Relaxed structures: R-3m NaTmS2(10-14) on F-43m GaAs(110)

3 cells of NaTmS2(10-14) on 4 of GaAs(110), with [20-2-1] along [1-10]; the film is strained by +0.5% and −3.3% in the plane and +0.9% along its normal. The learned potential PET-MAD placed the film on the substrate, for up to three pairs of terminations. DFT then relaxed up to 6 Å on each side of the interface, with the rest of the substrate held and the rest of the film rigid, and the same atoms of each slab alone.

The interface (48 As, 48 Ga, 21 Na, 42 S and 21 Tm atoms), relaxed in r2SCAN+rVV10:
180
Lattice="7.9899 0 0 0 11.2994 0 0 0 56" pbc="T T F"
As 3.987 1.229 6.862
As 7.982 1.229 6.862
As 3.987 6.878 6.862
As 7.982 6.878 6.862
Ga 1.99 2.421 7.531
Ga 5.985 2.421 7.531
Ga 1.99 8.071 7.531
Ga 5.985 8.071 7.531
Ga 3.994 0.015 9.016
Ga 7.989 0.015 9.016
Ga 3.994 5.665 9.016
Ga 7.989 5.665 9.016
As 1.995 4.246 9.116
As 5.99 4.246 9.116
As 1.995 9.896 9.116
As 5.99 9.896 9.116
As 3.994 1.387 11.081
As 7.989 1.387 11.081
Ga 1.997 2.811 11.113
Ga 5.992 2.811 11.113
As 3.994 7.037 11.081
As 7.989 7.037 11.081
Ga 1.997 8.46 11.113
Ga 5.992 8.46 11.113
Ga 0 0 13.095
Ga 3.995 0 13.095
As 1.998 4.237 13.095
As 5.992 4.237 13.095
Ga 0 5.65 13.095
Ga 3.995 5.65 13.095
As 1.998 9.887 13.095
As 5.992 9.887 13.095
As 0 1.412 15.092
As 3.995 1.412 15.092
Ga 1.998 2.825 15.092
Ga 5.992 2.825 15.092
As 0 7.062 15.092
As 3.995 7.062 15.092
Ga 1.998 8.475 15.092
Ga 5.992 8.475 15.092
Ga 0 0 17.09
Ga 3.995 0 17.09
As 1.998 4.237 17.09
As 5.992 4.237 17.09
Ga 0 5.65 17.09
Ga 3.995 5.65 17.09
As 1.998 9.887 17.09
As 5.992 9.887 17.09
As 0 1.412 19.087
As 3.995 1.412 19.087
Ga 1.998 2.825 19.087
Ga 5.992 2.825 19.087
As 0 7.062 19.087
As 3.995 7.062 19.087
Ga 1.998 8.475 19.087
Ga 5.992 8.475 19.087
Ga 0 0 21.085
Ga 3.995 0 21.085
As 1.998 4.237 21.085
As 5.992 4.237 21.085
Ga 0 5.65 21.085
Ga 3.995 5.65 21.085
As 1.998 9.887 21.085
As 5.992 9.887 21.085
As 0 1.412 23.082
As 3.995 1.412 23.082
Ga 1.998 2.825 23.082
Ga 5.992 2.825 23.082
As 0 7.062 23.082
As 3.995 7.062 23.082
Ga 1.998 8.475 23.082
Ga 5.992 8.475 23.082
Ga 3.987 11.238 25.037
As 1.986 4.278 25.051
As 5.992 4.271 25.058
Ga 3.989 5.68 25.088
Ga 7.984 5.702 25.142
As 1.974 9.849 25.093
As 6.004 9.847 25.107
Ga 7.987 11.281 25.077
As 3.971 1.429 26.962
Ga 1.98 2.842 27.008
Ga 5.995 2.777 26.979
As 0.008 1.418 27.053
As 3.969 7.154 27.096
Ga 1.928 8.548 27.187
Ga 6.039 8.484 27.171
As 0.006 7.015 27.271
Ga 3.933 5.297 28.614
Ga 3.934 11.02 28.641
As 5.905 4.019 29.038
Ga 0.004 0.023 29.061
As 2.052 3.954 29.148
Ga 0.009 5.244 29.088
As 5.986 9.882 29.192
As 1.957 9.825 29.272
S 7.856 1.314 31.176
S 7.926 5.282 31.612
Tm 6.028 3.279 31.812
Na 2.064 3.238 31.931
Na 2.053 7.154 31.905
S 4.196 1.366 32.008
Tm 6.087 10.728 31.986
S 4.208 5.236 32.061
S 7.949 8.939 32.146
Na 2.034 10.79 32.051
Tm 6.111 7.139 32.16
S 4.172 8.909 32.188
S 6.101 3.291 34.533
Tm 4.187 1.413 34.733
S 6.062 10.852 34.691
Na 0.189 5.192 34.766
Tm 4.161 5.166 34.75
S 6.062 7.034 34.763
Tm 4.159 8.953 34.813
Na 0.159 1.401 34.862
S 2.264 3.283 34.856
S 2.282 7.049 34.904
Na 0.169 8.95 34.858
S 2.276 10.853 34.899
S 4.192 1.38 37.483
S 4.192 5.147 37.483
S 4.192 8.913 37.483
Tm 2.262 3.308 37.589
Na 6.255 3.31 37.588
Tm 2.262 7.075 37.589
Na 6.255 7.077 37.588
Tm 2.262 10.841 37.589
Na 6.255 10.843 37.588
S 0.33 1.474 37.694
S 0.33 5.241 37.694
S 0.33 9.007 37.694
S 2.271 3.264 40.289
S 2.271 7.03 40.289
S 2.271 10.796 40.289
Tm 0.341 1.425 40.394
Na 4.334 1.427 40.394
Tm 0.341 5.192 40.394
Na 4.334 5.193 40.394
Tm 0.341 8.958 40.394
Na 4.334 8.96 40.394
S 6.399 3.357 40.5
S 6.399 7.124 40.5
S 6.399 10.89 40.5
S 0.35 1.38 43.094
S 0.35 5.147 43.094
S 0.35 8.913 43.094
Na 2.413 3.31 43.199
Tm 6.41 3.308 43.2
Na 2.413 7.077 43.199
Tm 6.41 7.075 43.2
Na 2.413 10.843 43.199
Tm 6.41 10.841 43.2
S 4.478 1.474 43.305
S 4.478 5.241 43.305
S 4.478 9.007 43.305
S 6.386 3.325 45.96
S 6.386 7.092 45.96
S 6.386 10.859 45.96
Na 0.443 1.439 46.071
Tm 4.475 1.441 46.069
S 2.52 3.324 46.08
Na 0.443 5.206 46.071
Tm 4.475 5.207 46.069
S 2.52 7.091 46.08
Na 0.443 8.972 46.071
Tm 4.475 8.974 46.069
S 2.52 10.857 46.08
Tm 2.391 3.323 48.738
Tm 2.391 7.089 48.738
Tm 2.391 10.856 48.738
S 4.352 1.44 48.813
S 4.352 5.206 48.813
S 4.352 8.972 48.813
Na 6.508 3.324 48.894
Na 6.508 7.091 48.894
Na 6.508 10.857 48.894
S 0.58 1.439 49.046
S 0.58 5.205 49.046
S 0.58 8.972 49.046

The strained slab of R-3m NaTmS2(10-14) alone (21 Na, 42 S and 21 Tm atoms), relaxed in r2SCAN+rVV10:
84
Lattice="7.9899 0 0 0 11.2994 0 0 0 30.72" pbc="T T F"
S 7.924 1.414 6.795
S 7.924 5.18 6.795
S 7.924 8.947 6.795
Na 2.043 3.297 6.901
Na 2.043 7.063 6.901
Na 2.043 10.83 6.901
S 4.237 1.413 7.025
S 4.237 5.18 7.024
S 4.237 8.946 7.024
Tm 6.155 3.297 7.125
Tm 6.154 7.064 7.125
Tm 6.154 10.83 7.125
Na 0.153 1.416 9.712
Tm 4.108 1.413 9.735
S 6.027 3.297 9.718
Na 0.153 5.183 9.713
Tm 4.108 5.179 9.735
S 6.027 7.063 9.718
Na 0.154 8.949 9.711
Tm 4.108 8.946 9.735
S 6.027 10.83 9.718
S 2.236 3.297 9.845
S 2.236 7.064 9.845
S 2.236 10.83 9.845
S 4.124 1.383 12.45
S 4.124 5.149 12.45
S 4.124 8.916 12.45
Tm 2.195 3.311 12.555
Na 6.187 3.313 12.554
Tm 2.195 7.078 12.555
Na 6.187 7.079 12.554
Tm 2.195 10.844 12.555
Na 6.187 10.846 12.554
S 0.262 1.477 12.66
S 0.262 5.243 12.66
S 0.262 9.01 12.66
S 2.203 3.266 15.255
S 2.203 7.033 15.255
S 2.203 10.799 15.255
Tm 0.274 1.428 15.36
Na 4.266 1.43 15.36
Tm 0.274 5.194 15.36
Na 4.266 5.196 15.36
Tm 0.274 8.961 15.36
Na 4.266 8.963 15.36
S 6.331 3.36 15.466
S 6.331 7.127 15.466
S 6.331 10.893 15.466
S 0.282 1.383 18.06
S 0.282 5.149 18.06
S 0.282 8.916 18.06
Na 2.346 3.313 18.165
Tm 6.343 3.311 18.166
Na 2.346 7.079 18.165
Tm 6.343 7.078 18.166
Na 2.346 10.846 18.165
Tm 6.343 10.844 18.166
S 4.41 1.477 18.271
S 4.41 5.243 18.271
S 4.41 9.01 18.271
S 6.319 3.328 20.926
S 6.319 7.095 20.926
S 6.319 10.861 20.926
Na 0.375 1.442 21.037
Tm 4.408 1.444 21.035
S 2.452 3.327 21.046
Na 0.375 5.209 21.037
Tm 4.408 5.21 21.035
S 2.452 7.093 21.046
Na 0.375 8.975 21.037
Tm 4.408 8.977 21.035
S 2.452 10.86 21.046
Tm 2.324 3.326 23.704
Tm 2.324 7.092 23.704
Tm 2.324 10.859 23.704
S 4.284 1.442 23.779
S 4.284 5.209 23.779
S 4.284 8.975 23.779
Na 6.441 3.327 23.86
Na 6.441 7.093 23.86
Na 6.441 10.86 23.86
S 0.513 1.441 24.012
S 0.513 5.208 24.012
S 0.513 8.974 24.012
